Relaxed surfaces of TaNb2B4 (Immm)

Miller indices refer to the conventional cell with roughly a = 3.1 Å, b = 3.3 Å, c = 14.0 Å. A slab's termination, or an adsorbate's site, needn't be the most stable one. Unless it was free, the lattice is the bulk crystal's, which may come from another functional.

A (001) slab (8 B, 4 Nb and 2 Ta atoms), relaxed in PBEsol:
14
Lattice="3.1293 0 0 0 3.2727 0 0 0 27.1009" pbc="T T F"
Nb 1.565 0 7.506
B 0 1.636 8.217
B 1.565 1.636 9.12
Ta 0 0 10.047
B 1.565 1.636 10.947
B 0 1.636 11.897
Nb 1.565 0 12.645
Nb 0 1.636 14.456
B 1.565 0 15.203
B 0 0 16.153
Ta 1.565 1.636 17.053
B 0 0 17.981
B 1.565 0 18.884
Nb 0 1.636 19.595

A (112) slab (20 B, 10 Nb and 5 Ta atoms), relaxed in PBEsol:
35
Lattice="4.528 0 0 -0.1014 7.3655 0 0 0 24.5246" pbc="T T F"
B 1.214 1.45 7.542
Nb 3.448 2.101 7.722
B 0.042 5.811 7.76
B 0.093 0.146 7.987
Ta 2.264 6.707 8.075
Nb 1.189 3.85 8.263
B 3.44 4.588 8.26
B 3.552 0.738 9.609
B 2.365 5.123 9.817
Nb 1.276 1.441 9.86
Ta 0.09 5.982 10.131
Nb 3.549 3.17 10.354
B 2.362 6.836 10.377
B 1.285 3.882 10.598
B 1.385 0.027 11.779
Nb 3.641 0.737 11.998
B 0.204 4.428 11.982
Ta 2.467 5.282 12.262
Nb 1.394 2.461 12.527
B 0.201 6.136 12.542
B 3.65 3.171 12.746
B 3.648 6.682 13.927
B 2.571 3.728 14.148
Nb 1.486 0.028 14.17
Ta 0.315 4.583 14.393
Nb 3.758 1.758 14.664
B 2.569 5.441 14.707
B 1.482 2.46 14.916
B 1.494 5.976 16.265
Nb 3.744 6.714 16.261
Ta 2.67 3.857 16.45
B 0.414 3.052 16.538
Nb 1.587 1.097 16.803
B 0.364 4.753 16.764
B 3.82 1.748 16.983

A (110) slab (20 B, 10 Nb and 5 Ta atoms), relaxed in PBEsol with the first 14 atoms held:
35
Lattice="4.528 0 0 -2.264 7.0097 0 0 0 25.0778" pbc="T T F"
B 3.548 1.852 10.843
Nb 1.284 2.596 10.843
Nb -0.98 4.414 10.843
B 1.284 5.157 10.843
Ta 0.203 0 11.973
B 2.467 0.9 11.973
B 0.203 6.109 11.973
B 1.385 1.852 13.104
Nb 3.649 2.596 13.104
Nb 1.385 4.414 13.104
B -0.879 5.157 13.104
Ta 2.568 0 14.235
B 0.304 0.9 14.235
B -1.96 6.109 14.235
B 2.287 0.843 7.532
B 0.023 6.167 7.532
Ta 4.522 0 7.655
B 1.196 1.923 8.373
B -1.068 5.086 8.373
Nb 3.462 2.575 8.609
Nb 1.198 4.434 8.609
B 0.11 0.9 9.733
B 2.374 6.11 9.733
Ta 2.358 0 9.773
Nb 1.485 2.617 15.338
Nb -0.779 4.393 15.338
B 3.738 1.85 15.371
B 1.474 5.16 15.371
Ta 0.411 0 16.468
B 2.678 0.885 16.634
B 0.414 6.124 16.634
B 1.557 1.92 17.555
Nb -0.665 2.619 17.565
Nb 1.599 4.39 17.565
B -0.707 5.09 17.555

A (015) slab (20 B, 10 Nb and 5 Ta atoms), relaxed in PBEsol:
35
Lattice="3.1293 0 0 1.5646 10.7738 0 0 0 24.179" pbc="T T F"
B 1.565 5.713 7.511
B 3.129 9.877 7.576
Nb 1.565 3.352 7.756
B 3.129 5.071 7.934
Ta 3.129 7.47 7.929
B 1.565 9.241 7.933
Nb 3.129 0.811 8
B 1.565 1.617 9.586
B 1.565 8.129 9.571
Nb 1.564 5.786 9.826
Ta 3.129 9.938 9.978
Nb 3.129 3.346 10.099
B 3.129 0.989 10.314
B 3.129 7.502 10.281
B 1.565 10.606 11.702
B 1.565 4.085 11.759
Nb 1.564 8.257 11.929
Ta 1.565 1.653 12.09
Nb 3.129 5.822 12.25
B 3.129 9.993 12.42
B 3.129 3.473 12.477
B 3.129 2.316 13.865
B 1.565 6.577 13.898
Nb 1.565 10.733 14.08
Ta 1.564 4.141 14.201
Nb 3.13 8.293 14.353
B 1.565 1.688 14.593
B 3.129 5.95 14.608
Nb 3.129 2.494 16.179
B 3.129 4.838 16.246
B 1.565 9.008 16.245
Ta 1.565 6.609 16.25
Nb 3.129 10.727 16.423
B 1.565 4.202 16.603
B 3.129 8.366 16.668

A (114) slab (24 B, 12 Nb and 6 Ta atoms), relaxed in PBEsol:
42
Lattice="4.528 0 0 2.0613 8.3425 0 0 0 25.3782" pbc="T T F"
B 4.558 5.122 7.538
Nb 1.184 3.173 7.56
B 3.458 3.843 7.895
Ta 2.254 5.908 8.089
B 5.668 8.037 8.102
B 4.527 6.697 8.214
Nb 1.302 0.332 8.429
Nb 3.57 1.893 9.297
B 2.38 3.934 9.369
B 1.298 2.513 9.742
Ta 4.626 4.687 9.882
B 3.459 6.861 9.914
B 2.365 5.441 10.344
Nb 5.71 7.464 10.35
Nb 1.382 0.659 11.247
B 4.727 2.69 11.228
B 3.649 1.287 11.648
Ta 2.461 3.437 11.74
B 5.813 5.612 11.829
B 4.729 4.186 12.241
Nb 3.542 6.222 12.223
B 2.57 1.462 13.138
Nb 5.818 7.769 13.155
B 1.486 0.036 13.549
Ta 4.838 2.211 13.638
B 3.65 4.361 13.73
B 2.571 2.958 14.15
Nb 1.389 4.988 14.131
B 0.405 0.207 15.034
Nb 3.65 6.527 15.028
Ta 2.673 0.961 15.497
B 5.901 7.129 15.464
B 1.473 3.135 15.636
B 4.919 1.714 16.009
Nb 3.729 3.755 16.081
Nb 1.469 5.316 16.949
B 4.833 7.293 17.164
B 3.692 5.954 17.276
Ta 2.578 8.083 17.289
B 3.841 1.805 17.483
B 2.74 0.526 17.84
Nb 1.587 2.475 17.818

A (017) slab (24 B, 12 Nb and 6 Ta atoms), relaxed in PBEsol:
42
Lattice="3.1293 0 0 1.5646 13.429 0 0 0 24.8933" pbc="T T F"
B 3.129 10.766 7.573
Nb 1.564 12.465 7.751
B 1.564 6.634 8.113
B 1.564 10.206 8.053
Ta 3.129 8.431 8.27
B 3.129 6.055 8.598
Nb 1.564 4.323 8.761
B 1.564 0.07 9.212
Nb 3.129 1.878 9.38
B 1.564 9.323 9.8
Ta 3.129 11.169 9.92
B 1.564 13.017 9.981
Nb 1.564 7.05 10.399
B 3.129 8.811 10.593
B 1.565 2.888 10.831
Nb 3.129 4.671 11.052
B 1.565 12.094 11.529
Ta 1.565 0.528 11.61
B 3.129 2.385 11.653
Nb 1.564 9.808 12.11
B 3.129 11.601 12.327
B 1.565 5.676 12.566
Nb 3.13 7.469 12.784
B 3.129 1.463 13.24
Ta 1.565 3.32 13.284
B 3.129 5.183 13.364
Nb 1.565 12.606 13.841
B 1.565 0.96 14.063
B 1.565 8.466 14.3
Nb 3.13 10.227 14.494
B 3.13 4.259 14.912
Ta 1.565 6.108 14.974
B 3.13 7.954 15.094
Nb 3.13 1.97 15.513
B 1.565 3.778 15.682
Nb 3.13 12.954 16.132
B 1.565 11.222 16.295
Ta 1.565 8.846 16.623
B 3.13 7.071 16.84
B 3.129 10.643 16.78
Nb 3.13 4.812 17.142
B 1.565 6.511 17.321
